Relaxed structures from a DFT study of interstitial C near the interface of SiO2 on the polar faces of 4H-SiC

They can include metastable forms and reference structures, such as a clean host or a free molecule. Learned potentials proposed many of the starting structures, and made any amorphous part.

A periodic cell (C92H8O63Si120, charge +2), relaxed in r2SCAN:
283
Lattice="11.0972 0 0 -0.4268 11.089 0 -0.8096 0.6209 25.9901" pbc="T T T"
C 4.053 4.637 0.521
C 4.919 1.631 0.641
C 3.147 7.622 0.641
C 10.833 0.124 0.736
C 7.927 1.029 0.75
C 1.882 2.378 0.743
C 9.982 3.066 0.713
C 6.139 6.86 0.689
C 8.261 9.031 0.685
C 2.304 10.551 0.735
C 7.02 3.884 0.771
C 1.074 5.381 0.84
C 9.194 6.047 0.776
C 0.175 8.301 0.798
C 5.284 9.816 0.766
Si 3.63 2.89 1.249
Si 5.744 5.129 1.31
Si 2.901 5.903 1.3
Si 7.834 7.332 1.33
Si 4.876 8.097 1.338
Si 7.01 10.315 1.279
Si 1.448 0.639 1.374
Si 6.572 2.17 1.366
Si 0.556 3.447 1.418
Si 8.716 4.312 1.386
Si 1.888 8.831 1.362
Si 9.957 9.521 1.374
Si 4.019 11.042 1.359
Si 9.607 1.353 1.48
Si -0.295 6.675 1.491
C 1.462 0.672 3.246
C 6.584 2.155 3.239
C 3.615 2.899 3.161
C 0.612 3.625 3.243
C 8.732 4.362 3.245
C 5.729 5.115 3.199
C 2.776 5.855 3.173
C 7.877 7.318 3.211
C 4.876 8.077 3.215
C 1.9 8.813 3.234
C 9.992 9.532 3.248
C 7.026 10.315 3.186
C 4.026 11.037 3.233
C 9.596 1.401 3.309
C -0.222 6.58 3.295
Si 2.353 4.124 3.842
Si 6.59 8.577 3.843
Si 6.162 0.431 3.871
Si 3.181 1.177 3.866
Si 0.2 1.885 3.927
Si 8.288 2.636 3.896
Si 5.307 3.39 3.86
Si 10.427 4.85 3.904
Si 7.436 5.599 3.863
Si 4.475 6.354 3.866
Si 1.504 7.091 3.88
Si 9.565 7.825 3.903
Si 3.606 9.314 3.879
Si 0.611 10.033 3.892
Si 8.716 10.759 3.902
C 5.31 3.386 5.747
C 2.339 4.128 5.733
C 7.444 5.6 5.743
C 4.46 6.35 5.745
C 6.592 8.568 5.733
C 6.167 0.42 5.753
C 3.181 1.176 5.757
C 0.199 1.906 5.787
C 8.295 2.638 5.765
C 10.442 4.854 5.764
C 1.492 7.079 5.753
C 9.583 7.814 5.769
C 3.607 9.307 5.762
C 0.619 10.036 5.773
C 8.722 10.764 5.772
Si 1.481 0.674 6.416
Si 9.575 1.402 6.398
Si 6.583 2.141 6.391
Si 3.612 2.894 6.402
Si 0.638 3.634 6.396
Si 8.725 4.365 6.387
Si 5.733 5.113 6.382
Si 2.764 5.849 6.401
Si -0.218 6.584 6.388
Si 7.862 7.331 6.378
Si 4.887 8.075 6.391
Si 1.907 8.807 6.407
Si 10.008 9.541 6.412
Si 7.014 10.283 6.406
Si 4.036 11.03 6.405
C 7.863 7.338 8.243
C 1.478 0.677 8.294
C 9.578 1.398 8.26
C 6.583 2.132 8.263
C 3.613 2.892 8.289
C 0.644 3.634 8.262
C 8.732 4.363 8.251
C 5.73 5.117 8.252
C 2.76 5.847 8.285
C -0.213 6.587 8.251
C 4.889 8.071 8.273
C 1.907 8.803 8.284
C 10.011 9.542 8.285
C 7.016 10.286 8.288
C 4.035 11.027 8.29
Si 9.162 6.119 8.843
Si 7.875 0.923 8.93
Si 1.91 2.407 8.94
Si 10.04 3.112 8.866
Si 6.994 3.862 8.855
Si 4.036 4.614 8.934
Si 1.053 5.352 8.927
Si 6.166 6.837 8.907
Si 3.19 7.573 8.932
Si 0.198 8.308 8.917
Si 8.297 9.052 8.919
Si 5.31 9.791 8.937
Si 2.332 10.53 8.93
Si -0.664 11.273 8.923
Si 4.884 1.658 8.954
C 10.053 3.1 10.721
C 6.987 3.853 10.699
C 9.164 6.124 10.686
C 7.88 0.927 10.834
C 1.909 2.415 10.838
C 4.04 4.615 10.833
C 1.053 5.349 10.829
C 6.168 6.835 10.796
C 3.195 7.574 10.83
C 0.195 8.301 10.8
C 8.298 9.05 10.806
C 5.312 9.79 10.834
C 2.327 10.53 10.81
C -0.667 11.28 10.808
C 4.882 1.656 10.874
Si 8.734 4.359 11.123
Si 1.473 0.681 11.426
Si 5.774 5.097 11.409
Si -0.256 6.566 11.417
Si 7.884 7.304 11.409
Si 1.898 8.805 11.436
Si 10.015 9.548 11.415
Si 9.588 1.431 11.472
Si 6.608 2.168 11.469
Si 3.604 2.906 11.515
Si 0.605 3.627 11.474
Si 2.767 5.85 11.472
Si 4.904 8.066 11.481
Si 7.023 10.284 11.457
Si 4.023 11.004 11.492
C 8.742 4.342 12.845
C 1.479 0.682 13.28
C 5.818 5.084 13.286
C -0.282 6.538 13.314
C 7.904 7.275 13.302
C 1.881 8.801 13.307
C 10.019 9.563 13.282
C 7.025 10.282 13.341
C 9.587 1.457 13.445
C 6.622 2.178 13.4
C 0.568 3.631 13.423
C 2.787 5.864 13.373
C 4.923 8.059 13.419
C 4.02 10.984 13.406
C 3.587 2.924 13.47
Si 7.639 5.442 13.82
Si 8.358 2.883 13.904
Si 10.198 4.798 13.873
Si 4.558 6.303 13.941
Si 1.424 7.077 13.915
Si 9.6 7.82 13.869
Si 0.621 10.049 13.904
Si 8.732 10.783 13.95
Si 6.169 0.426 13.974
Si 3.167 1.152 13.975
Si 0.228 1.879 14.011
Si 5.351 3.415 13.98
Si 6.666 8.531 13.984
Si 3.561 9.221 14.046
Si 2.253 4.198 14.053
C 8.722 4.412 15.169
H 1.261 7.152 15.361
O 9.544 7.953 15.5
O 0.677 10.218 15.55
O 6.043 0.405 15.587
O 2.965 1.035 15.607
O 5.513 3.625 15.613
O 4.8 6.169 15.571
O 6.993 8.569 15.617
O 8.737 10.527 15.583
O 0.432 1.666 15.672
O 2.011 4.478 15.669
O 3.339 8.949 15.664
Si 1.538 0.553 16.233
Si 8.492 9.015 16.15
H 8.703 4.453 16.255
Si 5.196 4.918 16.537
Si 6.228 0.723 17.143
H 10.413 1.717 17.118
Si 2.413 5.14 17.099
O 2.448 6.754 17.102
Si 3.091 8.246 17.119
O 7.452 1.769 17.282
O 3.892 4.579 17.433
O 6.29 5.282 17.669
O 8.762 8.959 17.721
O 1.653 0.426 17.836
O 4.9 1.429 17.762
O 4.55 8.17 17.801
O 6.102 10.391 17.876
O 10.01 1.492 17.97
O 2.1 9.107 18.071
O 1.507 4.583 18.322
Si 8.596 2.126 18.36
O 8.723 3.746 18.507
Si 5.593 9.054 18.644
O 8.96 6.459 18.681
Si 8.401 7.964 18.934
Si 1.484 10.328 18.932
O 6.792 8.053 19.07
Si 4.585 2.203 19.151
O 3.022 2.593 19.275
Si 5.896 5.031 19.261
O 5.517 3.471 19.423
Si 8.707 5.055 19.457
Si 1.903 3.685 19.616
O 0.071 10.013 19.65
O 8.119 1.427 19.751
H 4.848 5.92 19.753
O 4.867 9.549 19.993
O 0.551 2.95 20.134
O 7.248 5.221 20.145
O 2.502 10.667 20.17
O 4.979 1.158 20.316
O 9.085 8.528 20.282
O 9.81 4.83 20.624
Si 4.053 10.756 20.661
Si 10.088 9.681 20.79
O 2.435 4.645 20.86
Si 8.644 1.134 21.237
Si -0.506 3.535 21.21
O 9.216 10.946 21.293
O 9.529 2.428 21.685
O 0.981 6.648 21.782
Si 1.631 5.197 22.145
O -0.226 9.043 22.086
O 7.345 0.916 22.21
O 4.482 10.654 22.231
O 0.416 4.134 22.432
Si 0.11 7.622 22.715
O 9.749 6.838 23.013
Si 5.6 11.514 23.034
O 2.464 5.475 23.532
O 5.23 1.582 23.816
O 8.439 4.408 23.982
Si 9.15 5.845 24.09
O 0.981 7.777 24.119
O 4.075 3.69 24.242
O 9.674 2.061 24.287
O 5.061 5.98 24.3
O 3.846 8.123 24.274
O 6.662 8.215 24.297
O 2.231 10.014 24.288
O 8.681 10.383 24.324
O 6.117 10.629 24.286
O -0.038 11.311 24.308
O 2.647 1.522 24.351
O -0.283 5.196 24.581
Si 3.657 5.171 24.595
Si 4.079 2.183 24.74
Si 5.269 7.51 24.811
Si 2.337 8.483 24.76
Si 7.284 9.678 24.82
Si 1.464 11.292 24.875
Si 9.589 11.653 24.855
Si 8.651 3.091 24.997
O 7.352 2.113 25.334
O 8.678 6.734 25.327
H 0.992 2.97 25.637
C 0.055 5.681 25.614
H 6.216 4.489 25.667
H -0.666 8.866 25.694
H 4.446 10.442 25.663

A periodic cell (C92H8O63Si120, charge +2), relaxed in r2SCAN:
283
Lattice="11.0972 0 0 -0.4268 11.089 0 -0.8096 0.6209 25.9901" pbc="T T T"
C 4.928 1.679 0.623
C 6.174 6.843 0.637
C 3.161 7.615 0.623
C 7.965 1.055 0.719
C 3.904 4.576 0.731
C 8.28 9.045 0.687
C 2.326 10.567 0.748
C 10.854 0.115 0.76
C 1.875 2.375 0.785
C 10.018 3.056 0.788
C 7.032 3.894 0.759
C 0.952 5.298 0.754
C 9.19 6.07 0.793
C 0.184 8.293 0.795
C 5.309 9.818 0.758
Si 2.605 5.985 1.335
Si 7.881 7.342 1.337
Si 4.882 8.086 1.315
Si 1.888 8.839 1.346
Si 7.038 10.331 1.268
Si 1.447 0.64 1.395
Si 6.604 2.177 1.35
Si 3.578 2.74 1.381
Si 0.593 3.574 1.414
Si 8.762 4.322 1.394
Si 5.913 5.189 1.384
Si 9.984 9.509 1.38
Si 4.037 11.035 1.355
Si 9.634 1.366 1.498
Si -0.246 6.607 1.458
C 6.595 2.155 3.227
C 3.612 2.88 3.223
C 5.719 5.115 3.209
C 2.736 5.857 3.191
C 7.873 7.322 3.216
C 4.883 8.07 3.194
C 1.903 8.809 3.23
C 7.033 10.317 3.182
C 4.037 11.041 3.23
C 1.467 0.665 3.266
C 9.601 1.39 3.327
C 0.615 3.61 3.276
C 8.734 4.36 3.258
C -0.228 6.578 3.299
C 9.997 9.524 3.255
Si 6.594 8.579 3.839
Si 6.174 0.428 3.87
Si 3.175 1.148 3.902
Si 0.204 1.89 3.939
Si 8.302 2.631 3.901
Si 5.317 3.37 3.875
Si 2.321 4.118 3.871
Si 10.442 4.848 3.913
Si 7.463 5.607 3.878
Si 4.449 6.365 3.858
Si 1.471 7.1 3.9
Si 9.576 7.815 3.903
Si 3.608 9.309 3.869
Si 0.611 10.027 3.898
Si 8.724 10.754 3.907
C 7.44 5.599 5.748
C 4.453 6.346 5.736
C 6.588 8.568 5.73
C 6.168 0.419 5.752
C 3.181 1.165 5.778
C 0.199 1.896 5.801
C 8.295 2.633 5.77
C 5.313 3.382 5.751
C 2.34 4.125 5.753
C 10.439 4.851 5.777
C 1.486 7.08 5.768
C 9.578 7.81 5.773
C 3.608 9.303 5.755
C 0.617 10.029 5.779
C 8.722 10.756 5.779
Si 1.474 0.665 6.428
Si 9.576 1.394 6.403
Si 6.588 2.136 6.397
Si 3.611 2.889 6.411
Si 0.632 3.627 6.405
Si 8.726 4.359 6.391
Si 5.729 5.113 6.383
Si 2.759 5.848 6.407
Si -0.227 6.581 6.396
Si 7.861 7.334 6.381
Si 4.886 8.072 6.388
Si 1.906 8.806 6.411
Si 10.006 9.534 6.417
Si 7.014 10.28 6.409
Si 4.04 11.022 6.411
C 5.725 5.114 8.25
C 7.858 7.334 8.245
C 1.475 0.67 8.301
C 9.573 1.392 8.264
C 6.58 2.127 8.266
C 3.613 2.885 8.292
C 0.64 3.629 8.267
C 8.726 4.36 8.254
C 2.757 5.845 8.287
C -0.218 6.585 8.256
C 4.886 8.067 8.27
C 1.905 8.802 8.286
C 10.008 9.537 8.289
C 7.012 10.281 8.291
C 4.035 11.02 8.293
Si 9.157 6.116 8.846
Si 7.872 0.918 8.934
Si 1.906 2.401 8.94
Si 10.033 3.107 8.867
Si 6.99 3.858 8.856
Si 4.033 4.609 8.932
Si 1.048 5.349 8.926
Si 6.162 6.834 8.909
Si 3.188 7.572 8.93
Si 0.195 8.305 8.92
Si 8.294 9.048 8.922
Si 5.309 9.785 8.941
Si 2.33 10.525 8.934
Si -0.668 11.267 8.928
Si 4.883 1.65 8.956
C 10.043 3.095 10.717
C 6.98 3.849 10.699
C 9.157 6.12 10.688
C 7.875 0.922 10.836
C 1.905 2.409 10.833
C 4.038 4.609 10.826
C 1.047 5.345 10.822
C 6.163 6.831 10.798
C 3.192 7.575 10.822
C 0.191 8.297 10.802
C 8.293 9.045 10.809
C 5.308 9.784 10.836
C 2.325 10.526 10.813
C -0.672 11.275 10.811
C 4.881 1.647 10.872
Si 8.727 4.355 11.123
Si 1.469 0.676 11.425
Si 5.768 5.093 11.41
Si -0.262 6.562 11.416
Si 7.879 7.3 11.413
Si 1.895 8.801 11.436
Si 10.01 9.543 11.418
Si 9.583 1.426 11.473
Si 6.603 2.164 11.471
Si 3.602 2.897 11.503
Si 0.596 3.62 11.46
Si 2.764 5.851 11.45
Si 4.898 8.062 11.484
Si 7.019 10.279 11.461
Si 4.019 10.997 11.498
C 8.733 4.338 12.844
C 1.474 0.675 13.276
C 5.812 5.08 13.289
C 2.784 5.865 13.333
C -0.289 6.533 13.314
C 7.897 7.271 13.306
C 1.876 8.795 13.306
C 10.013 9.557 13.284
C 7.019 10.278 13.343
C 9.581 1.452 13.443
C 6.615 2.176 13.401
C 3.584 2.913 13.447
C 0.559 3.62 13.395
C 4.915 8.055 13.423
C 4.016 10.977 13.417
Si 7.634 5.437 13.823
Si 8.353 2.878 13.904
Si 10.195 4.79 13.865
Si 4.544 6.297 13.934
Si 1.422 7.067 13.9
Si 9.593 7.815 13.876
Si 0.615 10.043 13.902
Si 6.167 0.424 13.98
Si 3.159 1.146 13.974
Si 0.224 1.874 14.002
Si 5.339 3.411 13.978
Si 2.254 4.191 13.98
Si 6.658 8.526 13.988
Si 8.726 10.778 13.951
Si 3.55 9.211 14.058
C 8.721 4.405 15.168
H 1.274 7.134 15.347
O 9.533 7.953 15.507
O 0.671 10.211 15.546
O 6.062 0.417 15.594
O 2.954 1.034 15.606
O 5.469 3.621 15.613
O 2.021 4.497 15.569
O 4.745 6.159 15.568
O 6.982 8.568 15.62
O 8.729 10.525 15.584
O 0.426 1.662 15.662
O 3.315 8.922 15.675
Si 1.527 0.547 16.232
Si 8.48 9.016 16.157
H 8.707 4.447 16.253
Si 5.13 4.907 16.54
Si 2.342 5.12 17.017
H 10.384 1.727 17.072
O 2.385 6.734 17.126
Si 3.049 8.226 17.135
Si 6.216 0.737 17.154
O 7.437 1.778 17.329
O 3.812 4.575 17.422
O 4.88 1.456 17.734
O 6.224 5.272 17.669
O 8.736 8.979 17.729
O 4.506 8.165 17.829
O 1.206 11.495 17.834
O 10.006 1.525 17.942
O 6.053 10.399 17.889
O 1.31 4.398 18.034
O 2.063 9.093 18.087
Si 8.608 2.172 18.367
O 8.728 3.796 18.471
O 8.922 6.501 18.713
Si 5.551 9.062 18.661
Si 1.46 10.321 18.949
Si 8.37 8.006 18.961
Si 4.502 2.215 19.112
O 6.758 8.072 19.079
O 2.916 2.527 19.169
Si 5.846 5.045 19.265
O 5.376 3.512 19.441
Si 1.754 3.61 19.376
Si 8.682 5.079 19.458
O 0.047 10.025 19.671
O 8.176 1.533 19.797
H 4.842 5.978 19.768
O 4.845 9.566 20.018
O 0.465 2.935 20.088
O 7.212 5.185 20.132
O 2.482 10.66 20.189
O 4.917 1.189 20.289
O 9.032 8.601 20.306
O 2.307 4.785 20.373
O 9.797 4.868 20.613
Si 4.035 10.784 20.672
Si 10.067 9.721 20.827
Si -0.486 3.61 21.223
Si 8.691 1.224 21.283
O 9.237 11.018 21.325
O 0.978 6.816 21.534
Si 1.673 5.371 21.713
O 9.579 2.505 21.775
O -0.267 9.085 22.127
O 7.367 1.003 22.229
O 4.51 10.73 22.239
O 0.571 4.3 22.302
O 2.951 5.658 22.69
Si 0.203 7.659 22.674
Si 5.638 11.572 23.051
O 10.025 6.78 23.188
Si 3.974 5.286 23.813
O 5.263 1.626 23.864
O 1.244 7.809 23.935
O 5.392 6.038 23.977
O 4.082 3.729 24.052
O 8.897 4.473 24.108
O 9.833 2.063 24.341
O 3.95 8.055 24.271
O 6.742 8.304 24.252
O 8.727 10.422 24.324
O 6.161 10.691 24.301
O 0.028 11.226 24.333
O 2.646 1.571 24.354
O 2.41 10.07 24.352
Si 9.64 5.896 24.464
Si 4.073 2.248 24.707
Si 5.422 7.51 24.732
Si 2.453 8.505 24.735
Si 7.336 9.736 24.821
Si 1.527 11.299 24.891
Si 9.668 11.644 24.882
Si 8.835 3.133 25.043
O 7.476 2.158 25.318
O -0.039 5.729 25.317
O 8.577 6.767 25.344
C 3.243 5.452 25.501
H 1.043 3.007 25.678
H 6.258 4.54 25.655
H -0.655 8.863 25.689
H 4.477 10.46 25.656

A periodic cell (C92H8O63Si120, charge +2), relaxed in r2SCAN:
283
Lattice="11.0972 0 0 -0.4268 11.089 0 -0.8096 0.6209 25.9901" pbc="T T T"
C 4.064 4.646 0.491
C 4.927 1.626 0.63
C 1.839 2.399 0.59
C 3.165 7.621 0.614
C 10.833 0.107 0.748
C 7.951 1.03 0.72
C 0.971 5.288 0.699
C 6.154 6.866 0.683
C 8.267 9.026 0.685
C 2.316 10.566 0.737
C 9.986 3.044 0.784
C 7.022 3.886 0.763
C 9.177 6.065 0.802
C 0.178 8.285 0.785
C 5.293 9.815 0.765
Si 2.754 5.861 1.179
Si 3.777 2.951 1.256
Si 5.751 5.148 1.296
Si 7.846 7.324 1.346
Si 4.873 8.084 1.327
Si 1.89 8.798 1.342
Si 7.022 10.31 1.266
Si 1.409 0.524 1.412
Si 6.607 2.174 1.353
Si 0.481 3.66 1.437
Si 8.71 4.329 1.396
Si -0.244 6.592 1.433
Si 9.962 9.478 1.375
Si 4.035 11.033 1.367
Si 9.608 1.356 1.503
C 3.596 2.895 3.126
C 2.743 5.844 3.114
C 1.46 0.68 3.238
C 6.586 2.148 3.225
C 5.722 5.113 3.185
C 7.869 7.317 3.223
C 4.871 8.071 3.204
C 1.898 8.805 3.219
C 9.991 9.517 3.246
C 7.026 10.309 3.179
C 4.028 11.033 3.23
C 9.589 1.383 3.324
C 0.613 3.597 3.256
C 8.724 4.356 3.257
C -0.226 6.567 3.276
Si 5.318 3.393 3.845
Si 2.335 4.139 3.827
Si 4.444 6.345 3.829
Si 6.584 8.568 3.84
Si 6.167 0.423 3.866
Si 3.186 1.168 3.858
Si 0.186 1.886 3.933
Si 8.289 2.632 3.9
Si 10.422 4.855 3.905
Si 7.43 5.599 3.864
Si 1.49 7.072 3.858
Si 9.57 7.801 3.893
Si 3.603 9.301 3.87
Si 0.606 10.007 3.886
Si 8.713 10.743 3.905
C 6.164 0.415 5.746
C 3.176 1.173 5.744
C 5.301 3.378 5.73
C 2.336 4.123 5.72
C 7.435 5.595 5.742
C 4.447 6.343 5.72
C 1.488 7.073 5.74
C 6.584 8.564 5.73
C 0.194 1.895 5.787
C 8.289 2.63 5.766
C 10.438 4.847 5.765
C 9.58 7.805 5.764
C 3.602 9.303 5.752
C 0.616 10.032 5.764
C 8.717 10.752 5.773
Si 1.476 0.668 6.412
Si 9.569 1.392 6.398
Si 6.578 2.134 6.385
Si 3.605 2.891 6.393
Si 0.634 3.627 6.391
Si 8.719 4.359 6.384
Si 5.722 5.113 6.368
Si 2.758 5.845 6.39
Si -0.221 6.58 6.382
Si 7.858 7.327 6.373
Si 4.88 8.066 6.38
Si 1.904 8.797 6.397
Si 10.002 9.53 6.408
Si 7.008 10.275 6.405
Si 4.032 11.024 6.397
C 8.727 4.358 8.248
C 5.721 5.111 8.241
C -0.217 6.582 8.247
C 7.858 7.333 8.238
C 1.475 0.671 8.288
C 9.572 1.392 8.258
C 6.575 2.128 8.257
C 3.608 2.886 8.28
C 0.64 3.629 8.257
C 2.754 5.841 8.276
C 4.882 8.064 8.264
C 1.902 8.798 8.276
C 10.008 9.536 8.28
C 7.01 10.28 8.285
C 4.029 11.022 8.283
Si 6.988 3.859 8.848
Si 9.158 6.115 8.839
Si 7.869 0.918 8.927
Si 4.878 1.653 8.949
Si 1.906 2.402 8.935
Si 10.035 3.107 8.862
Si 4.029 4.609 8.927
Si 1.049 5.347 8.922
Si 6.16 6.832 8.899
Si 3.185 7.567 8.926
Si 0.194 8.302 8.913
Si 8.292 9.047 8.915
Si 5.304 9.785 8.932
Si 2.328 10.524 8.925
Si -0.668 11.267 8.919
C 10.048 3.097 10.716
C 6.982 3.85 10.692
C 9.159 6.121 10.681
C 7.875 0.924 10.829
C 1.904 2.411 10.833
C 4.035 4.61 10.827
C 1.048 5.344 10.824
C 6.163 6.831 10.79
C 3.189 7.569 10.825
C 0.19 8.296 10.796
C 8.293 9.046 10.802
C 5.306 9.785 10.829
C 2.324 10.525 10.806
C -0.671 11.276 10.803
C 4.877 1.652 10.869
Si 8.729 4.356 11.118
Si 1.469 0.676 11.423
Si 5.768 5.094 11.404
Si -0.261 6.562 11.413
Si 7.878 7.3 11.405
Si 1.893 8.8 11.433
Si 10.011 9.544 11.412
Si 9.584 1.427 11.467
Si 6.603 2.165 11.464
Si 3.598 2.902 11.512
Si 0.601 3.623 11.471
Si 2.762 5.845 11.468
Si 4.899 8.061 11.478
Si 7.017 10.28 11.454
Si 4.019 10.999 11.491
C 8.736 4.34 12.84
C 1.475 0.678 13.275
C 5.813 5.081 13.281
C -0.287 6.535 13.311
C 7.898 7.272 13.298
C 1.876 8.797 13.303
C 10.015 9.56 13.277
C 7.019 10.28 13.338
C 9.582 1.454 13.44
C 6.617 2.177 13.392
C 0.563 3.627 13.419
C 2.781 5.86 13.37
C 4.918 8.055 13.416
C 4.018 10.981 13.408
C 3.582 2.921 13.468
Si 7.634 5.439 13.816
Si 8.353 2.88 13.898
Si 10.193 4.794 13.869
Si 4.553 6.299 13.94
Si 1.419 7.074 13.913
Si 9.594 7.817 13.866
Si 0.617 10.046 13.902
Si 8.728 10.78 13.945
Si 6.168 0.428 13.976
Si 3.163 1.148 13.974
Si 0.224 1.875 14.007
Si 5.346 3.413 13.976
Si 6.661 8.528 13.982
Si 3.555 9.216 14.045
Si 2.247 4.195 14.054
C 8.717 4.407 15.165
H 1.258 7.148 15.359
O 9.538 7.952 15.496
O 0.674 10.215 15.547
O 6.058 0.433 15.592
O 2.961 1.032 15.605
O 5.509 3.621 15.608
O 4.791 6.162 15.569
O 6.989 8.57 15.614
O 8.734 10.527 15.577
O 0.429 1.662 15.667
O 1.999 4.477 15.671
O 3.329 8.94 15.661
Si 8.488 9.016 16.148
Si 1.535 0.549 16.233
H 8.698 4.45 16.251
Si 5.188 4.911 16.537
H 10.407 1.732 17.102
Si 2.404 5.131 17.106
O 2.442 6.746 17.11
Si 3.083 8.241 17.12
Si 6.228 0.745 17.153
O 7.45 1.789 17.32
O 3.883 4.567 17.43
O 6.284 5.276 17.665
O 8.762 8.97 17.717
O 4.892 1.448 17.762
O 4.546 8.176 17.795
O 1.229 11.512 17.836
O 6.092 10.405 17.877
O 10.021 1.524 17.965
O 2.096 9.105 18.073
O 1.5 4.571 18.334
Si 8.613 2.159 18.378
O 8.748 3.779 18.523
Si 5.588 9.061 18.637
O 8.973 6.488 18.712
Si 8.398 7.99 18.943
Si 1.486 10.328 18.937
O 6.787 8.058 19.053
Si 4.574 2.213 19.156
O 3.007 2.589 19.299
Si 5.896 5.04 19.261
O 5.499 3.485 19.433
Si 8.715 5.082 19.484
Si 1.894 3.69 19.642
H 4.849 5.937 19.741
O 0.073 10.02 19.655
O 8.163 1.474 19.783
O 4.867 9.548 19.991
O 7.245 5.229 20.144
O 0.545 2.987 20.213
O 2.51 10.67 20.173
O 4.984 1.163 20.312
O 9.05 8.59 20.288
O 9.815 4.87 20.658
Si 4.064 10.76 20.66
Si 10.093 9.701 20.805
O 2.441 4.65 20.875
Si 8.677 1.171 21.269
Si -0.513 3.594 21.282
O 9.261 10.994 21.321
O 1.053 6.709 21.743
O 9.537 2.471 21.759
Si 1.659 5.261 22.145
O -0.233 9.045 22.086
O 7.368 0.932 22.224
O 4.512 10.662 22.228
O 0.426 4.21 22.513
Si 0.193 7.651 22.735
Si 5.628 11.514 23.039
O 9.974 6.792 23.195
O 2.512 5.51 23.514
O 5.239 1.573 23.825
O 8.819 4.462 24.1
O 1.126 7.903 24.052
O 4.077 3.696 24.223
O 9.787 2.056 24.348
H 0.846 3.417 24.274
O 5.097 5.979 24.301
O 3.926 8.155 24.258
O 6.683 8.239 24.269
O 2.388 10.101 24.324
O 8.702 10.38 24.323
O 6.149 10.652 24.302
O -0.003 11.259 24.322
O 2.628 1.573 24.36
Si 9.576 5.881 24.446
Si 3.69 5.189 24.576
Si 4.095 2.195 24.725
Si 2.434 8.541 24.748
Si 5.325 7.511 24.801
Si 7.304 9.671 24.818
Si 1.5 11.297 24.878
Si 9.621 11.618 24.866
Si 8.767 3.127 25.038
O 7.441 2.131 25.316
C 0.945 3.206 25.336
O -0.095 5.615 25.284
O 8.568 6.774 25.35
H 6.247 4.501 25.659
H -0.652 8.854 25.68
H 4.456 10.447 25.662
